Relaxed structures from a DFT study of the asymmetric 38.8° grain boundary (-8 -11 10)/(16 -5 -2) (Σ95) in CsCl-type RuAl

They can include metastable forms and reference structures, such as a clean host or a free molecule. Learned potentials proposed many of the starting structures, and made any amorphous part.

A form of the boundary (170 Al and 170 Ru atoms), relaxed in r2SCAN:
340
Lattice="11.1615 0 0.0079 -2.3917 13.4591 0.0047 3.4981 -2.3291 30.6231" pbc="T T T"
Ru 0.798 7.415 0.07
Al 9.571 1.39 0.202
Ru 4.778 8.803 0.282
Al 2.402 2.733 0.392
Ru 8.754 10.155 0.478
Al 6.376 4.11 0.553
Ru 1.6 11.531 0.605
Al -0.802 5.473 0.697
Al 3.2 6.853 0.816
Ru 5.586 12.902 0.753
Ru 0.806 0.786 0.951
Al 7.163 8.19 1.108
Ru 4.801 2.156 1.164
Al -0.003 9.595 1.181
Ru 8.76 3.547 1.371
Ru 1.593 4.931 1.468
Al 3.971 10.975 1.451
Al 7.978 12.356 1.638
Ru 5.579 6.278 1.728
Al 3.205 0.224 1.81
Ru 9.553 7.651 1.846
Al 7.187 1.596 1.97
Ru 2.39 9.025 1.998
Al 0.022 2.973 2.051
Ru 6.379 10.402 2.137
Al 3.989 4.324 2.254
Ru -0.798 11.752 2.386
Al 7.957 5.71 2.553
Ru 3.205 13.138 2.618
Al 0.784 7.069 2.65
Ru 9.579 1.074 2.79
Al 4.78 8.494 2.843
Ru 2.402 2.405 2.92
Ru 6.387 3.77 3.112
Al 8.748 9.824 3.052
Al 1.612 11.192 3.144
Ru 10.351 5.12 3.242
Al 5.608 12.586 3.219
Ru 3.21 6.516 3.35
Al 0.821 0.441 3.511
Ru 7.155 7.847 3.707
Ru -0.02 9.267 3.715
Al 4.804 1.816 3.783
Al 8.725 3.239 3.99
Al 1.591 4.598 4.015
Ru 3.963 10.647 4.189
Al 5.583 5.974 4.321
Al 9.546 7.306 4.345
Ru 7.955 12.019 4.262
Ru 3.226 -0.147 4.394
Al 2.37 8.637 4.477
Al 6.43 10.041 4.495
Ru 7.227 1.253 4.596
Ru -0.005 2.636 4.59
Ru 3.973 4.016 4.806
Al -0.817 11.375 4.936
Ru 7.921 5.392 5.255
Ru 0.753 6.691 5.251
Al 3.12 12.921 5.296
Al 2.46 2.023 5.391
Al 9.617 0.712 5.461
Ru 4.767 8.244 5.527
Al 6.337 3.453 5.57
Al 10.265 4.794 5.681
Al 3.172 6.258 5.744
Ru 1.621 10.858 5.72
Ru 5.497 12.164 5.732
Ru 8.7 9.408 5.759
Ru 0.907 0.134 6.106
Al 0.104 8.895 6.068
Al 7.142 7.415 6.538
Ru 4.699 1.738 6.707
Al 3.173 -0.336 6.948
Al 11.432 2.371 6.916
Ru 8.985 2.849 6.873
Ru 9.737 7.024 6.919
Al 6.186 9.907 6.937
Al 8.314 11.627 6.871
Al 7.103 1.075 7.005
Ru 5.312 5.54 6.972
Ru 2.383 8.387 7.028
Al 3.066 3.978 7.083
Ru 3.825 10.5 7.226
Ru 0.606 4.685 7.595
Ru 6.127 12.372 7.987
Al 6.904 3.597 8.141
Al 9.916 9.324 8.133
Ru 10.65 0.42 8.228
Ru 2.929 6.271 8.24
Ru 5.193 8.014 8.2
Al 1.44 10.873 8.254
Ru 2.217 2.01 8.356
Al 9.315 5.046 8.381
Al 3.652 12.662 8.588
Al 0.499 6.974 8.699
Ru 7.681 9.883 8.733
Ru -0.994 11.727 8.74
Ru 4.586 3.923 8.94
Ru 6.94 5.897 9.093
Al 8.496 1.188 9.166
Ru 3.808 -0.044 9.327
Al 3.018 8.719 9.35
Al 10.892 2.799 9.374
Ru 6.015 1.611 9.54
Al 5.292 10.376 9.534
Ru 9.265 7.407 9.556
Al 2.11 4.362 9.696
Ru 0.559 9.21 9.879
Al 7.807 12.101 9.974
Ru 8.499 3.422 10.065
Al 4.629 6.287 10.082
Al 1.324 0.405 10.17
Ru 2.936 10.989 10.291
Ru 10.919 5.125 10.415
Al 6.896 8.081 10.362
Ru 7.714 -0.748 10.63
Al 3.695 2.156 10.593
Al 9.336 9.8 10.727
Ru 2.151 6.803 10.771
Al 6.169 3.956 10.905
Ru 10.117 1.009 11.042
Al 0.536 11.551 10.966
Ru 4.564 8.599 11.223
Ru 1.334 2.696 11.341
Al 8.534 5.672 11.272
Al 5.353 -0.156 11.425
Ru 6.93 10.339 11.541
Al 10.922 7.419 11.582
Al 7.687 1.577 11.749
Ru 3.759 4.481 11.677
Ru 9.367 12.089 11.883
Al 2.151 9.15 11.962
Al 10.122 3.34 12.124
Ru 6.168 6.248 12.051
Ru 2.946 0.345 12.203
Al 4.545 10.927 12.331
Ru 8.543 7.99 12.39
Al 1.353 5.033 12.47
Ru 5.348 2.132 12.552
Al 9.326 -0.81 12.67
Ru -0.223 9.744 12.723
Al 3.749 6.784 12.843
Ru 7.744 3.872 12.925
Al 11.731 0.934 13.04
Ru 2.148 11.474 13.08
Al 6.165 8.543 13.227
Ru 10.141 5.633 13.275
Al 2.952 2.679 13.355
Ru 6.947 -0.225 13.461
Ru 1.361 7.361 13.62
Al 8.543 10.289 13.551
Al 5.347 4.441 13.715
Ru 9.324 1.517 13.804
Al -0.221 12.035 13.916
Ru 3.753 9.107 13.99
Al 7.75 6.194 14.081
Al 4.545 0.328 14.231
Ru 11.722 3.256 14.16
Al 10.138 7.951 14.417
Ru 6.145 10.862 14.357
Ru 2.945 4.994 14.512
Al 6.935 2.09 14.597
Ru 10.925 -0.857 14.688
Al 1.362 9.684 14.777
Ru 5.347 6.744 14.871
Ru 2.16 0.897 15.045
Al 9.336 3.835 14.959
Al 3.74 11.424 15.123
Ru 7.748 8.502 15.24
Al 0.564 5.572 15.311
Ru 4.542 2.642 15.382
Al 8.549 -0.279 15.499
Ru 10.129 10.247 15.577
Al 2.953 7.309 15.663
Al 10.928 1.46 15.845
Ru 6.942 4.4 15.751
Ru 1.365 12.001 15.934
Al 5.355 9.055 16.025
Ru 9.345 6.15 16.11
Al 2.152 3.194 16.205
Ru 6.145 0.283 16.265
Al 7.744 10.816 16.391
Al 4.54 4.951 16.541
Ru 0.567 7.888 16.462
Ru 8.536 2.037 16.631
Al 12.51 -0.89 16.706
Ru 2.965 9.627 16.818
Al 6.942 6.704 16.907
Ru 10.928 3.784 17.002
Al 3.747 0.855 17.071
Ru 5.342 11.369 17.161
Ru 2.148 5.512 17.346
Al 9.337 8.465 17.267
Al 6.124 2.601 17.394
Ru 10.142 -0.33 17.542
Al 0.558 10.211 17.581
Ru 4.546 7.272 17.697
Al 8.541 4.361 17.779
Ru 12.512 1.4 17.899
Al 2.963 11.954 17.952
Ru 6.941 9.013 18.07
Ru 3.747 3.155 18.232
Al 10.937 6.112 18.152
Al 7.745 0.218 18.291
Ru 9.343 10.8 18.419
Al 2.167 7.804 18.498
Ru 6.121 4.897 18.57
Ru 2.922 -0.944 18.738
Al 10.139 1.994 18.66
Ru 8.531 6.664 18.945
Al 4.602 9.568 18.873
Al 1.368 3.726 19.04
Ru 5.36 0.805 19.081
Al 6.936 11.301 19.196
Al 3.756 5.473 19.35
Ru 10.955 8.449 19.281
Ru 7.725 2.545 19.399
Ru 2.172 10.135 19.579
Al 11.754 -0.407 19.656
Al 6.12 7.189 19.716
Al 2.954 1.345 19.895
Ru 10.139 4.341 19.851
Al 8.594 8.988 20.028
Ru 4.576 11.892 19.991
Ru 1.37 6.02 20.207
Ru 9.354 0.156 20.331
Al 5.393 3.064 20.26
Al 7.66 4.858 20.539
Al 10.966 10.74 20.452
Al 4.483 -0.956 20.648
Ru 3.791 7.723 20.556
Ru 11.731 1.934 20.743
Al 10.179 6.783 20.926
Al 6.997 0.769 21.088
Ru 3.025 3.737 21.066
Ru 6.274 9.534 21.082
Al 1.397 8.345 21.248
Al 9.272 2.425 21.272
Ru 8.481 11.189 21.294
Ru 5.35 5.248 21.529
Al 3.794 9.957 21.456
Ru 7.703 7.222 21.681
Ru 13.284 -0.582 21.881
Ru 4.609 1.261 21.889
Al 11.79 4.171 21.922
Al 8.638 -1.518 22.034
Al 2.975 6.098 22.24
Ru 10.072 9.135 22.266
Al 10.85 0.272 22.368
Ru 7.097 3.13 22.422
Ru 9.36 4.873 22.382
Ru 1.639 10.725 22.394
Al 2.373 1.82 22.489
Al 5.385 7.548 22.481
Ru 6.162 -1.227 22.635
Ru 11.683 6.46 23.027
Ru 8.465 0.645 23.396
Al 9.223 7.166 23.539
Ru 9.907 2.758 23.594
Ru 6.977 5.604 23.65
Al 5.186 10.07 23.617
Al 6.104 1.238 23.685
Ru 2.553 4.12 23.703
Ru 3.305 8.296 23.749
Al 0.858 8.773 23.706
Al 9.117 11.48 23.674
Al 3.976 -0.482 23.751
Ru 7.591 9.407 23.915
Al 5.147 3.729 24.084
Ru 11.382 11.01 24.516
Al 12.185 2.25 24.554
Ru 6.792 -1.02 24.89
Ru 10.668 0.286 24.901
Ru 3.589 1.736 24.863
Al 9.118 4.887 24.877
Al 2.025 6.35 24.941
Ru 7.522 2.9 25.094
Al 5.953 7.691 25.052
Al 9.83 9.122 25.231
Al 2.672 10.433 25.161
Al 9.17 -1.776 25.326
Ru 11.537 4.454 25.37
Ru 4.369 5.752 25.367
Al 13.107 -0.231 25.686
Ru 8.317 7.128 25.816
Ru 1.133 8.508 26.024
Ru 5.063 9.892 26.026
Al 5.86 1.104 26.126
Al 9.919 2.507 26.145
Ru 9.063 11.292 26.228
Al 2.744 3.839 26.277
Al 6.706 5.17 26.301
Ru 4.335 -0.874 26.359
Ru 8.327 0.497 26.433
Al 10.698 6.547 26.607
Al 3.564 7.905 26.632
Al 7.486 9.329 26.839
Ru 12.31 1.877 26.906
Ru 5.135 3.298 26.915
Al 11.469 10.703 27.111
Ru 9.079 4.629 27.272
Al 6.682 -1.442 27.403
Ru 1.938 6.025 27.379
Al 10.677 -0.047 27.478
Ru 5.902 7.375 27.51
Al 3.542 1.32 27.57
Ru 9.888 8.739 27.701
Al 7.509 2.651 27.779
Ru 2.71 10.071 27.832
Ru 9.085 -1.994 28.004
Al 11.505 4.076 27.971
Al 4.333 5.435 28.069
Ru 13.087 -0.608 28.236
Al 8.301 6.821 28.368
Ru 5.91 0.743 28.485
Ru 9.9 2.119 28.624
Al 12.267 8.172 28.571
Al 5.102 9.548 28.651
Ru 2.737 3.494 28.776
Al 9.084 10.92 28.812
Ru 6.711 4.866 28.894
Al 4.311 -1.211 28.984
Al 8.318 0.17 29.171
Ru 10.696 6.214 29.154
Ru 3.529 7.598 29.251
Al 12.292 1.549 29.441
Al 5.126 2.955 29.514
Ru 7.489 8.989 29.458
Ru 11.483 10.359 29.67
Al 9.09 4.292 29.805
Ru 6.703 -1.757 29.869
Al 13.092 5.672 29.925
Ru 10.69 -0.387 30.017
Ru 3.536 0.99 30.143
Al 5.914 7.035 30.069
Al 9.888 8.411 30.23
Ru 7.512 2.341 30.339
Al 2.718 9.755 30.42
Al 9.079 -2.329 30.623
Ru 11.491 3.729 30.551

A form of the boundary (186 Al and 186 Ru atoms), relaxed in r2SCAN:
372
Lattice="11.1615 0 -0.0039 -2.3917 13.4591 0.0013 -2.6564 -5.4149 33.4949" pbc="T T T"
Ru 4.385 6.73 0
Al 1.994 0.664 0.058
Ru 8.368 8.114 0.242
Al 5.997 2.059 0.318
Ru 1.185 9.472 0.339
Al 9.96 3.428 0.488
Ru 5.184 10.863 0.522
Al 2.794 4.791 0.595
Ru -2.002 12.203 0.706
Ru 4.401 0.122 0.845
Al 6.767 6.163 0.805
Al -0.397 7.522 0.926
Ru 8.385 1.482 1.118
Al 3.594 8.913 1.076
Ru 1.204 2.84 1.193
Ru 5.187 4.217 1.446
Al 7.549 10.287 1.406
Al 0.401 11.65 1.447
Ru 9.15 5.619 1.625
Ru 1.979 6.979 1.733
Al 4.398 13.016 1.739
Al 10.774 0.926 1.883
Al 3.61 2.277 2.038
Ru 5.982 8.345 1.963
Ru -1.211 9.707 2.08
Al 7.58 3.658 2.23
Ru 2.795 11.078 2.237
Al 0.398 5.026 2.274
Al 4.373 6.385 2.52
Ru 6.783 12.463 2.529
Ru 2.012 0.342 2.628
Ru 6.021 1.722 2.887
Al 8.329 7.807 2.863
Al 1.176 9.133 2.93
Ru 9.955 3.09 3.05
Ru 2.772 4.456 3.144
Al 5.188 10.54 3.074
Al -1.999 11.868 3.286
Al 4.428 -0.22 3.393
Ru 6.769 5.836 3.355
Ru -0.428 7.188 3.48
Ru 3.589 8.571 3.585
Al 8.392 1.14 3.754
Al 1.225 2.476 3.757
Al 5.183 3.864 4.021
Ru 7.52 9.973 4.04
Ru 0.409 11.336 3.997
Al 9.081 5.302 4.223
Al 1.971 6.65 4.274
Ru 4.425 12.672 4.357
Ru -0.371 0.567 4.467
Al 5.971 8.003 4.529
Ru 3.649 1.913 4.598
Al -1.206 9.396 4.561
Al 2.787 10.722 4.709
Ru 7.574 3.338 4.838
Ru 0.353 4.676 4.781
Ru 4.34 6.033 5.058
Al 2.014 0.005 5.19
Al 6.796 12.16 5.168
Al 6.009 1.431 5.507
Al 9.955 2.733 5.642
Al 2.788 4.018 5.605
Ru 8.274 7.508 5.583
Ru 1.151 8.746 5.575
Ru 5.186 10.183 5.724
Al 6.718 5.505 5.795
Al -0.551 6.785 5.87
Al 3.581 8.286 5.938
Ru -1.96 11.512 5.909
Ru 4.457 -0.508 5.996
Ru 1.246 2.156 6.33
Ru 8.421 0.84 6.436
Al 0.494 11.011 6.404
Al 6.846 -1.071 6.941
Al 7.528 9.667 6.87
Al -0.343 0.239 6.979
Ru 5.013 3.778 6.962
Al 3.532 1.676 7.092
Al 0.517 4.374 7.091
Ru 9.205 4.873 7.075
Ru -1.056 9.003 7.075
Al 7.368 3.002 7.214
Al 3.203 6.009 7.233
Ru 5.655 7.587 7.182
Ru 2.797 10.452 7.2
Ru 0.765 6.663 7.856
Ru 6.082 1.078 8.33
Ru -0.476 2.445 8.252
Al 7.044 5.532 8.345
Ru 3.059 8.245 8.335
Ru 5.323 10.039 8.312
Al -1.261 11.271 8.264
Al 4.027 -0.607 8.416
Al -1.747 7.054 8.479
Ru 7.529 11.846 8.481
Ru 2.414 4.016 8.557
Ru 1.503 0.217 8.773
Al 0.662 8.933 8.946
Ru 4.727 5.922 9.085
Al 8.648 3.204 9.315
Ru 7.047 7.881 9.304
Ru 3.95 1.915 9.502
Al -0.163 4.779 9.519
Al 7.738 -1.012 9.587
Ru 6.156 3.524 9.64
Al 3.085 10.657 9.553
Ru -1.847 9.365 9.663
Al -0.943 0.613 9.888
Al 2.26 6.373 9.888
Ru 0.624 11.211 9.973
Al 1.388 2.373 10.23
Ru 8.618 5.439 10.228
Al 4.691 8.301 10.216
Al 6.982 10.131 10.448
Ru 5.426 -0.436 10.456
Ru 7.759 1.28 10.624
Ru -0.153 7.103 10.572
Al 3.843 4.156 10.734
Al 0.579 -1.661 10.753
Ru 2.239 8.794 10.966
Al 2.981 0.067 11.081
Al 6.271 5.947 11.059
Ru -0.944 2.969 11.151
Ru 4.657 10.633 11.342
Al -2.519 7.67 11.448
Ru 1.449 4.666 11.467
Ru 9.395 -1.081 11.553
Al 5.469 1.861 11.566
Al -0.163 9.406 11.703
Ru 3.87 6.478 11.83
Ru 0.648 0.614 11.911
Al 7.805 3.571 11.878
Al 2.216 11.135 12.104
Ru 6.257 8.262 12.165
Ru 3.043 2.326 12.297
Al -0.927 5.308 12.263
Al 7.05 -0.508 12.436
Ru -2.536 10.006 12.476
Al 1.45 7.002 12.61
Ru 5.459 4.13 12.683
Ru 2.229 -1.73 12.809
Al 9.407 1.178 12.752
Al 3.853 8.794 12.981
Al 0.668 2.908 13.146
Ru 7.846 5.862 13.062
Ru 4.623 0.015 13.185
Al 6.266 10.561 13.319
Ru -0.915 7.619 13.42
Al 3.056 4.665 13.485
Al -0.154 -1.164 13.622
Ru 7.043 1.771 13.564
Al 5.457 6.446 13.847
Ru 1.448 9.345 13.753
Ru -1.737 3.503 13.926
Al 2.234 0.56 13.984
Ru 3.849 11.114 14.104
Al 7.847 8.195 14.188
Al 4.642 2.329 14.345
Ru 0.664 5.239 14.285
Ru 8.632 -0.603 14.447
Al -0.939 9.942 14.523
Ru 3.054 6.994 14.641
Al 7.038 4.076 14.724
Ru -0.144 1.131 14.783
Al 3.835 -1.784 14.868
Ru 5.453 8.751 14.99
Al -1.722 5.817 15.082
Al 6.23 -0.032 15.228
Ru 2.259 2.875 15.153
Ru -3.319 10.498 15.336
Al 0.669 7.555 15.446
Ru 4.648 4.639 15.508
Al 8.63 1.707 15.593
Ru 1.453 -1.222 15.671
Al 3.058 9.311 15.781
Ru 7.047 6.392 15.874
Ru 3.84 0.528 16.021
Al -0.138 3.444 15.95
Al 7.833 -2.401 16.129
Ru -1.723 8.138 16.224
Al 2.256 5.195 16.309
Ru 6.235 2.28 16.38
Al -0.939 -0.654 16.475
Ru 0.665 9.878 16.573
Ru 8.632 4.023 16.743
Al 4.657 6.955 16.668
Al 1.445 1.091 16.826
Ru 5.436 -1.833 16.921
Al 7.04 8.699 17.019
Ru -0.134 5.766 17.114
Al 3.846 2.85 17.186
Ru 7.824 -0.093 17.27
Al -1.731 10.446 17.365
Al 6.239 4.602 17.544
Ru 2.262 7.517 17.473
Ru -0.945 1.653 17.621
Al 3.044 -1.266 17.713
Ru 4.648 9.267 17.823
Al -2.528 6.339 17.901
Al 5.432 0.49 18.048
Ru 1.453 3.406 17.986
Ru 9.42 -2.453 18.158
Ru 3.842 5.171 18.341
Al -0.128 8.078 18.266
Al 7.823 2.228 18.412
Ru 0.649 -0.706 18.504
Al 2.266 9.83 18.626
Ru 6.245 6.914 18.711
Al -0.937 3.969 18.77
Ru 3.048 1.051 18.853
Al 7.04 -1.897 18.971
Ru -2.53 8.648 19.047
Al 1.459 5.716 19.149
Ru 5.438 2.807 19.209
Al -1.746 -0.149 19.306
Ru 2.253 -3.069 19.39
Al 3.868 7.485 19.51
Al 0.645 1.599 19.647
Ru 7.838 4.542 19.569
Ru 4.654 -1.299 19.741
Ru -0.941 6.275 19.93
Al 6.256 9.209 19.872
Al 3.045 3.381 20.009
Ru 7.017 0.427 20.074
Al -0.165 -2.515 20.175
Al 5.434 5.137 20.348
Ru 1.478 8.03 20.309
Ru -1.744 2.183 20.432
Al 2.248 -0.749 20.513
Al -3.306 6.867 20.742
Ru 3.872 9.775 20.685
Ru 0.642 3.916 20.811
Al 4.652 1.043 20.884
Ru 8.637 -1.96 21.019
Al -0.948 8.553 21.058
Al 7.029 2.737 21.231
Ru 3.058 5.719 21.197
Ru -0.155 -0.217 21.329
Al 3.885 -3.09 21.39
Al -1.703 4.474 21.617
Ru 5.453 7.431 21.583
Ru 2.232 1.567 21.664
Al 6.265 -1.361 21.791
Al 0.633 6.184 21.928
Ru -3.294 9.126 21.941
Al 8.62 0.375 22.046
Ru 4.653 3.379 22.028
Ru 1.445 -2.587 22.152
Ru 7.045 5.076 22.343
Al -0.17 2.098 22.435
Al 3.121 7.978 22.413
Ru 3.862 -0.748 22.528
Al 5.522 9.706 22.742
Al 2.259 3.889 22.76
Ru 6.255 0.942 22.922
Ru -1.658 6.765 22.87
Al -0.881 -2.085 23.046
Ru 0.676 8.481 23.038
Al 1.411 -0.256 23.279
Ru -2.516 2.606 23.266
Al 4.714 5.673 23.264
Ru 5.477 -3.166 23.521
Al 3.842 1.672 23.606
Al 7.044 7.432 23.606
Ru 7.949 -1.319 23.831
Al 3.016 -2.612 23.941
Ru -0.054 4.521 23.854
Al -1.636 9.057 23.907
Al 6.265 3.266 23.975
Ru 2.151 6.13 23.992
Ru -0.945 0.164 24.191
Al -2.547 4.842 24.179
Ru 1.375 2.123 24.409
Al 5.44 -0.888 24.548
Ru 4.599 7.829 24.721
Ru 3.688 4.03 24.938
Ru -1.428 -3.8 25.013
Al 7.849 0.992 25.015
Al -0.942 2.513 25.15
Al 2.074 8.652 25.078
Al 7.363 -3.225 25.23
Ru 0.778 -1.993 25.182
Ru 3.042 -0.199 25.159
Ru 6.578 5.6 25.242
Ru 0.019 6.968 25.164
Ru 5.337 1.382 25.638
Ru 3.305 -2.406 26.294
Ru 0.446 0.459 26.312
Al 2.899 2.036 26.261
Al -1.266 5.043 26.28
Ru 7.157 -0.957 26.42
Ru -3.104 3.172 26.42
Al 5.584 3.672 26.403
Al 2.57 6.369 26.403
Ru 1.088 4.268 26.532
Al 6.444 7.807 26.516
Al -1.427 -1.622 26.625
Al -0.744 9.116 26.553
Al 5.608 -2.966 27.09
Ru -2.319 7.206 27.059
Ru 4.856 5.89 27.164
Ru 1.645 8.553 27.498
Ru 8.061 -3.467 27.585
Al 2.521 -0.24 27.556
Al 6.653 1.261 27.625
Al -0.617 2.54 27.699
Ru 0.916 -2.137 27.77
Ru 4.95 -0.701 27.92
Ru -2.173 0.537 27.911
Al 3.313 4.027 27.889
Al -3.853 5.313 27.852
Al 0.093 6.614 27.988
Al -0.695 -4.115 28.326
Al 4.087 8.04 28.304
Ru 1.762 2.012 28.436
Ru 5.748 3.37 28.714
Ru -1.472 4.708 28.656
Al 3.315 -2.677 28.786
Al 7.308 -1.35 28.933
Ru 2.453 6.132 28.896
Al 0.13 0.043 28.965
Ru 6.472 7.478 29.028
Ru 1.677 -4.626 29.138
Al 4.13 1.396 29.22
Al -2.979 2.743 29.271
Ru 5.692 -3.291 29.498
Ru -1.418 -1.928 29.454
Al 0.919 4.182 29.473
Al 4.876 5.57 29.737
Al -2.291 6.905 29.74
Ru 2.513 -0.526 29.909
Ru 6.53 0.857 30.014
Ru -0.667 2.209 30.139
Al 1.674 8.266 30.101
Al 8.1 -3.822 30.208
Al 0.914 -2.495 30.42
Ru 3.329 3.589 30.35
Ru -3.853 4.955 30.444
Al 4.925 -1.088 30.565
Al -2.227 0.239 30.631
Ru 0.081 6.323 30.607
Ru 4.089 7.703 30.866
Ru -0.682 -4.418 30.965
Al 1.729 1.66 30.974
Al 5.704 3.02 31.221
Ru 3.307 -3.032 31.257
Al -1.479 4.387 31.264
Ru 7.312 -1.662 31.414
Ru 0.119 -0.3 31.532
Al 2.492 5.769 31.456
Al -4.673 7.119 31.612
Al 1.703 -4.97 31.755
Ru 4.123 1.066 31.761
Ru -3.049 2.426 31.869
Al 5.701 -3.605 32.047
Ru 0.914 3.828 32.048
Al -1.448 -2.242 32.088
Ru 4.898 5.205 32.301
Al 2.508 -0.868 32.418
Ru -2.283 6.563 32.376
Al 6.499 0.523 32.569
Ru 1.7 7.923 32.649
Al -0.666 1.882 32.689
Ru 8.104 -4.158 32.788
Al 3.308 3.254 32.899
Ru 0.917 -2.817 32.972
Al -3.859 4.618 33.006
Ru 4.916 -1.427 33.155
Al 0.104 5.987 33.177
Ru -2.266 -0.068 33.252
Al 4.107 7.381 33.436
